Relaxed structures: amorphous Ge31Si27B23P19 oxide

A learned potential made each cell by melting and quenching, and DFT then relaxed it at 0 K.

A cell of the glass, with its volume free (B8Ge10O65P6Si9), relaxed in r2SCAN+rVV10:
98
Lattice="10.7748 0 0 0 10.7748 0 0 0 10.7748" pbc="T T T"
O 4.732 10.679 0.082
Ge 4.628 1.667 0.219
O 6.231 2.301 0.192
Si 7.929 9.834 0.532
O 0.553 0.178 0.556
O 2.075 4.096 0.672
O 9.247 8.939 0.943
O 8.643 2.739 0.999
O 9.433 6.113 1.141
P 3.843 7.7 1.422
O 2.953 9.031 1.538
O 3.641 1.431 1.699
O 5.299 8.146 1.67
Ge 3.996 10.455 1.749
O 7.063 9.996 1.853
Ge 9.509 7.608 2.041
Si 0.294 0.748 2.075
O 1.001 2.18 2.091
Si 1.607 3.654 2.149
B 8.649 2.092 2.229
O 3.28 6.572 2.164
O 9.516 1.025 2.427
O 0.579 4.748 2.807
O 0.146 7.876 2.959
O 2.901 3.646 3.133
Ge 6.174 9.144 3.135
O 0.906 10.408 3.089
O 7.802 2.444 3.2
O 8.176 7.401 3.177
O 4.751 10.172 3.29
O 6.987 5.136 3.527
O 5.149 2.939 3.552
Si 0.848 8.996 3.906
P 3.699 2.658 4.026
B 10.766 4.487 4.021
P 7.19 6.535 4.038
O 6.006 7.527 4.065
O 2.317 8.322 4.249
O 3.148 1.347 4.316
Ge 6.744 3.12 4.438
O 7.157 9.905 4.424
O 0.216 3.181 4.478
O 10.039 5.386 4.728
O 4.135 5.865 4.875
O 9.399 0.856 5.288
Ge 2.974 7.177 5.336
O 0.061 9.169 5.301
O 6.473 1.655 5.422
O 8.387 3.553 5.396
Ge 9.817 2.485 5.529
O 3.589 3.475 5.457
O 7.706 6.481 5.518
Si 6.723 0.088 5.641
O 5.931 4.289 5.751
P 4.487 4.687 5.815
Ge 8.834 5.238 6.117
O 1.891 6.143 6.297
O 5.405 10.224 6.337
B 9.163 0.13 6.473
O 3.892 8.031 6.517
B 0.338 9.547 6.642
O 1.762 9.977 6.785
O 7.884 10.658 6.806
O 9.97 6.237 7.131
O 10.422 2.754 7.172
O 10.234 10.528 7.21
O 4.07 5.04 7.258
Si 4.783 9.111 7.269
O 8.085 4.553 7.612
Si 2.495 5.474 7.649
O 0.281 8.382 7.578
O 2.424 1.435 7.657
O 8.52 8.138 7.927
P 9.932 7.486 7.986
P 2.381 10.681 7.968
Ge 1.086 2.562 8.129
O 5.848 8.223 8.112
O 1.745 4.16 8.2
O 3.76 10.07 8.212
B 8.484 3.877 8.714
O 2.612 6.569 8.827
Si 7.198 7.994 8.954
O 7.999 2.649 9.088
O 1.604 10.509 9.295
O 10.209 7.115 9.462
O 9.373 4.442 9.639
O 0.593 1.9 9.673
O 7.439 6.544 9.682
B 3.394 6.38 9.942
B 0.885 0.636 10.119
O 3.617 2.787 10.105
O 7.193 9.08 10.096
O 3.815 5.122 10.244
Ge 9.031 6.011 10.245
O 8.255 0.488 10.623
Si 7.791 2.039 10.583
B 3.161 3.992 10.627
O 3.799 7.487 10.615

A cell of the glass, with its volume free (B7Ge10O66P7Si9), relaxed in r2SCAN+rVV10:
99
Lattice="11.1972 0 0 0 11.1972 0 0 0 11.1972" pbc="T T T"
O 1.673 3.136 0.25
O 8.712 1.684 0.36
O 10.048 6.148 0.565
O 9.46 8.816 0.812
O 6.196 1.285 0.891
O 4.642 3.717 1.083
O 0.962 7.919 1.203
Ge 7.986 9.632 1.165
O 6.757 8.448 1.419
Ge 11.118 6.57 1.847
Ge 5.701 2.594 1.948
O 1.257 5.39 2.023
O 7.114 3.561 2.272
O 5.42 6.533 2.618
O 8.137 10.561 2.666
Si 6.366 7.824 2.845
O 4.53 1.86 2.998
O 3.385 4.969 3.302
O 10.207 6.661 3.302
B 7.116 4.327 3.399
P 1.883 5.394 3.462
O 5.465 8.945 3.59
O 7.06 1.35 3.821
O 8.254 4.939 3.797
Si 4.803 5.62 3.806
O 7.668 7.464 3.762
P 7.84 0.119 3.975
O 1.189 4.134 4.075
O 5.899 4.461 4.076
Si 8.857 6.41 4.157
O 1.677 6.654 4.167
O 10.334 9.338 4.163
O 0.534 0.26 4.251
Si 4.168 1.341 4.454
O 2.577 1.356 4.54
O 9.252 0.411 4.615
B 1.269 1.278 4.837
P 10.527 10.626 4.798
Si 5.594 9.792 4.94
O 4.641 11.073 4.882
O 7.164 10.319 4.993
O 4.625 6.483 5.137
O 4.772 2.375 5.597
O 0.689 2.194 5.661
Si 1.123 3.764 5.671
O 9.231 6.434 5.737
O 2.593 4.155 6.211
O 5.145 8.869 6.181
Si 4.293 7.488 6.344
O 10.792 10.687 6.329
O 2.711 7.662 6.404
O 11.167 4.541 6.455
Ge 10.508 6.091 6.879
O 0.351 7.475 6.978
P 5.144 2.432 7.074
B 1.614 7.989 7.136
O 8.853 8.887 7.11
O 6.646 2.21 7.161
O 4.774 3.792 7.68
O 4.845 6.756 7.698
Ge 9.777 10.256 7.73
O 8.458 0.194 7.839
O 4.363 1.31 7.808
Ge 3.019 4.326 7.929
O 7.16 7.501 7.996
O 1.776 9.054 7.987
O 9.177 2.914 8.178
B 8.255 8.302 8.205
Ge 7.926 1.745 8.338
O 2.206 5.808 8.361
O 2.253 2.796 8.457
O 9.824 5.717 8.487
P 5.844 7.187 8.835
Si 3.142 1.529 8.945
O 2.277 0.206 8.984
O 10.968 10.52 8.978
Si 1.336 10.115 9.089
Ge 9.56 4.177 9.363
O 8.869 8.625 9.377
O 6.145 5.769 9.461
O 5.378 8.271 9.68
O 6.911 1.526 9.757
B 2.234 5.734 9.825
O 3.429 4.799 9.993
O 7.985 4.412 10.1
B 7.368 5.631 10.131
O 11.177 7.753 10.062
O 3.879 1.933 10.318
O 1.042 5.165 10.333
O 10.726 3.402 10.406
O 2.394 7.083 10.44
O 1.666 9.462 10.583
B 0.76 3.909 10.74
O 7.852 6.749 10.686
Ge 9.444 7.545 10.741
P 1.249 7.997 10.881
Ge 3.387 3.425 11.128
O 7.48 10.7 11.066
P 7.445 1.075 11.178

A cell of the glass, with its volume free (B8Ge11O67P6Si9), relaxed in r2SCAN+rVV10:
101
Lattice="11.5842 0 0 0 11.5842 0 0 0 11.5842" pbc="T T T"
O 2.384 7.491 0.013
Ge 2.418 9.222 0.127
Si 2.56 3.348 0.189
Si 1.464 6.23 0.274
O 2.36 4.941 0.364
O 4.063 3.009 0.545
O 10.944 3.811 0.594
O 3.981 9.564 0.805
O 7.914 3.982 1.022
O 1.383 2.665 1.076
O 9.917 6.274 1.056
O 1.162 9.895 1.134
Si 5.059 1.839 1.233
O 10.751 8.496 1.191
O 5.199 0.093 1.252
B 10.868 7.179 1.357
B 11.427 9.683 1.35
B 0.268 3.331 1.502
O 0.607 6.616 1.737
P 4.616 10.448 1.914
O 10.689 10.741 1.856
P 7.55 3.265 2.237
O 6.286 2.369 2.26
B 9.486 10.795 2.392
O 3.88 1.744 2.488
O 5.656 9.617 2.61
O 8.734 2.345 2.769
O 0.105 3.554 2.836
O 2.693 5.999 2.85
O 3.469 10.817 2.896
O 8.401 10.913 2.929
Si 3.105 0.769 3.445
O 1.488 0.801 3.5
O 7.246 4.231 3.472
Si 1.215 6.619 3.497
O 4.226 7.752 3.611
O 0.876 8.2 3.646
O 7.255 7.975 3.726
B 11.196 4.356 3.826
O 10.016 8.504 3.962
O 0.1 5.611 4.051
P 3.504 6.497 4.091
Ge 5.692 8.622 4.215
Ge 9.412 2.39 4.404
O 10.559 1.108 4.498
Si 0.437 0.448 4.693
O 10.24 3.912 4.679
O 4.507 5.5 4.683
Si 11.424 8.884 4.69
O 0.183 10.438 4.746
Ge 8.55 8.2 4.843
O 3.693 0.926 4.958
O 5.214 2.738 5.014
Ge 6.742 3.55 5.03
O 2.289 6.717 4.985
O 5.268 10.006 5.16
B 4.838 1.504 5.469
O 8.06 2.498 5.533
O 8.854 6.711 5.807
O 5.723 7.403 5.767
O 8.39 9.569 5.873
O 1.166 0.96 6.034
O 6.535 5.013 5.984
P 5.304 5.973 6.115
O 11.428 8.258 6.173
O 5.529 0.858 6.446
Ge 5.149 10.737 6.746
O 3.434 10.67 7.21
O 8.511 0.053 7.263
Ge 2.129 0.259 7.303
O 4.465 5.754 7.274
P 8.826 6.752 7.366
B 11.313 7.846 7.463
Ge 8.03 9.881 7.569
O 8.442 5.342 7.823
O 10.3 6.96 7.835
O 7.901 7.821 7.856
O 6.274 10.024 7.873
O 2.675 1.754 8.071
O 0.795 11.061 8.108
O 0.59 8.216 8.437
O 9.22 2.714 8.508
Ge 8.512 1.09 8.64
O 9.266 9.657 8.851
O 6.849 1.287 9.081
Ge 8.457 4.151 9.147
Ge 0.781 9.753 9.235
O 4.619 2.632 9.269
P 3.265 1.902 9.513
O 6.855 3.849 9.71
B 9.865 10.567 9.681
O 9.442 0.26 9.907
Si 6.098 2.411 9.96
O 2.296 9.716 10.074
O 2.335 2.985 10.177
O 3.351 0.664 10.296
O 9.413 4.995 10.302
O 11.034 10.129 10.32
O 0.17 5.98 10.923
O 6.04 1.88 11.449
Si 10.413 5.175 11.509

A cell of the glass, with its volume free (B8Ge10O65P6Si9), relaxed in r2SCAN+rVV10:
98
Lattice="11.0054 0 0 0 11.0054 0 0 0 11.0054" pbc="T T T"
P 7.995 4.672 0.24
O 8.35 7.785 0.208
O 4.438 4.32 0.463
O 5.157 10.006 0.747
O 0.224 0.124 0.758
O 5.502 1.508 0.771
Ge 9.923 6.907 0.816
O 9.157 5.251 1.021
O 1.053 8.916 0.974
Ge 5.556 3.148 1.228
O 7.258 3.673 1.15
O 0.663 6.505 1.282
O 6.156 7.663 1.335
B 0.985 10.252 1.38
O 3.064 7.359 1.458
P 1.646 7.629 1.673
Si 5.903 9.187 1.914
O 7.325 9.906 2.173
O 9.583 7.655 2.406
O 1.752 10.599 2.495
O 5.124 3.176 2.891
O 8.969 0.332 2.96
O 2.996 1.587 3.186
O 1.297 7.961 3.201
B 8.157 10.26 3.194
O 5.128 9.204 3.336
O 0.514 1.609 3.398
P 1.771 0.674 3.623
O 9.07 3.069 3.595
O 9.864 5.607 3.64
B 9.647 6.971 3.577
Ge 9.815 1.511 3.91
Si 4.029 2.612 3.937
Si 9.011 4.476 4.426
O 3.904 7.458 4.37
B 4.522 8.663 4.405
O 8.077 9.616 4.406
O 3.197 3.858 4.497
Ge 2.182 7.241 4.501
O 1.654 5.604 4.612
O 7.519 5.152 4.657
O 9.412 7.638 4.752
O 1.925 0.104 4.954
B 2.079 4.382 5.044
B 8.388 8.489 5.092
O 4.857 1.948 5.157
O 9.795 1 5.552
O 4.555 9.389 5.619
O 9.559 4.085 5.904
O 1.356 3.708 5.999
O 1.693 8.027 5.969
O 7.647 8.102 6.183
Ge 6.802 5.201 6.267
O 5.171 5.905 6.406
O 6.567 3.51 6.538
Si 5.328 2.497 6.612
Ge 10.985 4.444 6.824
O 10.971 6.174 6.896
P 4.397 9.369 7.142
Ge 9.372 0.833 7.211
Si 1.208 7.147 7.244
B 8.192 7.375 7.243
O 4.067 3.302 7.293
O 7.795 6.057 7.434
O 8.02 10.745 7.42
O 5.757 1.232 7.487
O 3.3 10.341 7.544
O 2.405 6.036 7.589
Ge 4.123 6.273 7.737
O 4.026 8.033 7.753
O 5.732 9.725 7.75
O 8.633 2.291 7.899
Si 6.626 0.045 8.142
O 10.781 0.467 8.112
O 2.511 1.711 8.148
O 9.077 7.967 8.057
B 3.215 2.844 8.259
O 0.71 8.197 8.343
O 10.937 3.836 8.457
Si 2.812 0.278 8.832
Si 10.268 8.218 9.128
Ge 9.632 2.914 9.181
O 4.546 5.668 9.335
O 3.189 3.564 9.458
O 5.742 3.406 9.581
O 1.614 10.705 9.664
O 6.65 0.152 9.758
O 4.088 0.42 9.805
O 6.243 7.906 9.783
P 4.553 4.216 9.906
O 9.999 9.616 9.872
Ge 10.899 0.137 9.956
O 8.48 4.058 9.953
O 10.414 6.953 10.134
O 10.128 1.757 10.349
Si 5.368 0.261 10.764
O 6.935 5.762 10.913
P 6.91 7.399 10.973

A cell of the glass, with its volume free (B7Ge10O66P7Si9), relaxed in r2SCAN+rVV10:
99
Lattice="11.2438 0 0 0 11.2438 0 0 0 11.2438" pbc="T T T"
B 6.074 8.543 0.02
Si 4.944 4.668 0.111
O 6.691 9.763 0.109
O 8.869 10.807 0.273
Ge 2.963 2.228 0.374
O 10.62 9.239 0.673
O 6.406 4.579 0.822
O 3.941 5.57 1.046
O 1.137 7.655 0.952
B 0.693 8.974 0.952
Ge 3.199 10.408 1.033
B 10.005 10.438 0.952
O 10.836 2.599 1.125
O 9.027 4.34 1.084
O 5.811 7.882 1.226
O 1.495 10.033 1.24
O 0.196 4.922 1.379
P 10.325 3.914 1.812
Si 7.539 4.211 1.909
O 10.385 11.193 2.027
O 2.507 2.442 2.074
Ge 0.785 6.429 2.128
O 3.791 8.949 2.231
O 3.693 0.134 2.443
P 5.109 8.325 2.536
O 7.592 2.747 2.633
Ge 3.822 5.709 2.765
O 2.177 6.123 3.131
Si 2.76 1.232 3.155
O 10.662 6.692 3.159
O 10.142 3.66 3.268
O 7.738 5.096 3.259
O 4.896 7.032 3.35
O 6.052 9.257 3.325
Si 0.035 10.871 3.336
O 4.545 4.318 3.487
O 0.32 9.262 3.524
O 1.309 0.578 3.588
O 8.713 8.51 3.77
Ge 10.379 8.101 4.118
Ge 8.255 3.534 4.193
O 3.599 1.797 4.426
Ge 7.319 9.154 4.561
O 10.188 11.013 4.565
O 8.849 1.815 4.862
Ge 3.922 3.45 4.872
O 7.685 10.848 4.925
O 6.743 3.321 5.208
O 2.381 4.191 5.228
P 8.979 0.405 5.275
O 9.079 4.386 5.596
O 10.549 7.744 5.791
O 6.451 5.697 5.909
O 6.574 8.326 5.864
O 0.08 3.685 6.173
O 4.752 3.843 6.373
P 6.306 4.183 6.419
Si 1.643 3.64 6.55
O 9.245 0.052 6.762
O 0.219 0.905 6.772
P 9.874 3.796 6.776
O 2.204 2.154 6.858
Si 6.564 7.024 6.851
Si 0.227 7.797 7.113
O 1.175 9.106 7.135
B 1.517 1.055 7.232
O 1.223 6.532 7.251
B 10.49 0.171 7.401
O 9.445 2.598 7.483
O 6.865 4.047 7.757
O 10.009 5.041 7.751
O 5.239 7.013 7.771
O 7.874 7.152 7.774
O 1.945 4.429 7.933
O 2.079 0.131 8.058
B 1.35 5.612 8.249
O 10.495 7.889 8.393
Si 1.141 10.099 8.433
O 10.812 10.61 8.456
Ge 8.96 7.479 9.066
Si 4.865 6.941 9.333
O 7.648 10.948 9.267
O 3.374 7.592 9.444
Ge 10.412 5.012 9.475
O 0.761 5.74 9.499
O 1.75 9.334 9.719
O 4.955 5.45 9.94
B 2.969 8.758 10.044
O 10.463 3.359 10.052
O 9.21 6.09 10.13
O 5.961 7.866 10.106
O 8.571 8.73 10.201
P 7.945 10.151 10.435
O 0.003 0.962 10.538
O 1.551 2.971 10.799
P 0.111 2.373 10.864
O 3.796 9.31 10.984
O 3.175 0.586 11.146
O 4.335 3.186 11.175

A cell of the glass, with its volume free (B8Ge11O67P6Si9), relaxed in r2SCAN+rVV10:
101
Lattice="11.333 0 0 0 11.333 0 0 0 11.333" pbc="T T T"
O 2.149 2.898 0.034
O 3.592 10.712 0.156
P 0.311 8.345 0.29
O 8.083 9.463 0.267
O 0.222 9.784 0.454
Ge 9.769 1.618 0.638
Ge 1.014 1.743 0.761
O 8.788 3.107 0.801
O 7 5.078 0.941
P 3.074 10.888 1.504
O 0.306 7.494 1.639
O 1.862 0.497 1.701
O 9.527 0.154 1.817
O 7.7 7.325 1.756
Ge 7.524 9.069 1.823
O 11.076 2.271 1.853
P 6.999 6.003 2.15
O 2.633 9.545 2.223
O 5.915 9.541 2.199
O 4.102 0.225 2.529
O 5.565 6.276 2.51
O 3.154 7.302 2.701
B 3.273 8.623 3.042
O 6.81 0.855 3.092
O 10.945 9.789 3.125
P 9.701 10.688 3.06
Ge 11.245 8.046 3.24
O 8.474 9.739 3.183
Ge 5.587 10.941 3.177
O 3.319 4.564 3.252
O 7.78 5.415 3.334
Ge 4.098 6.098 3.541
O 5.516 3.052 3.787
O 9.784 7.296 3.776
O 4.035 8.949 4.106
Si 6.73 2.082 4.191
O 9.741 0.237 4.323
O 2.786 2.009 4.309
O 8.15 2.79 4.376
Ge 3.874 3.353 4.413
O 1.17 7.923 4.415
Ge 8.987 5.975 4.55
O 0.722 0.46 4.883
B 10.824 0.983 4.886
O 9.944 4.581 4.882
O 6.875 8.006 4.993
O 5.497 10.603 4.951
O 4.623 6.156 5.182
B 3.998 9.798 5.241
O 3.069 10.844 5.151
Si 2.246 0.862 5.317
O 10.517 2.147 5.463
Si 9.292 3.202 5.466
O 6.412 1.365 5.624
B 1.001 7.817 5.782
B 6.069 0.098 5.946
O 3.98 3.916 6.027
O 8.272 6.283 6.114
O 0.244 6.829 6.337
P 7.09 7.367 6.303
O 4.115 9.178 6.497
Si 4.958 5.226 6.579
O 1.551 8.742 6.606
O 2.345 1.384 6.847
O 6.219 4.187 6.946
O 8.772 3.298 6.98
O 5.985 6.629 7.045
O 6.186 10.972 7.191
O 7.696 8.334 7.38
Si 2.856 9.14 7.499
B 11.31 7.132 7.679
O 3.96 5.459 7.912
O 10.262 7.953 7.899
Ge 7.357 3.462 8.016
O 2.513 10.522 8.231
Si 2.856 0.757 8.256
Si 5.975 0.562 8.539
O 4.433 1 8.501
O 6.92 1.863 8.531
Si 8.84 8.367 8.535
O 0.786 6.647 8.672
O 3.033 8.047 8.671
O 8.914 9.88 9.084
O 3.006 3.574 9.204
P 3.91 4.849 9.334
O 7.986 4.277 9.442
O 2.099 1.453 9.498
Si 2.085 7.096 9.541
O 8.508 7.222 9.661
O 6.383 10.934 9.776
O 5.195 4.58 9.974
B 2.426 2.651 10.051
O 2.962 5.852 10.096
Ge 8.024 10.71 10.349
B 9.443 6.861 10.592
O 10.456 7.776 10.802
O 8.515 0.918 10.879
O 11.146 1.289 10.873
O 1.58 7.823 10.906
Ge 8.258 4.401 11.143
O 9.454 5.695 11.271
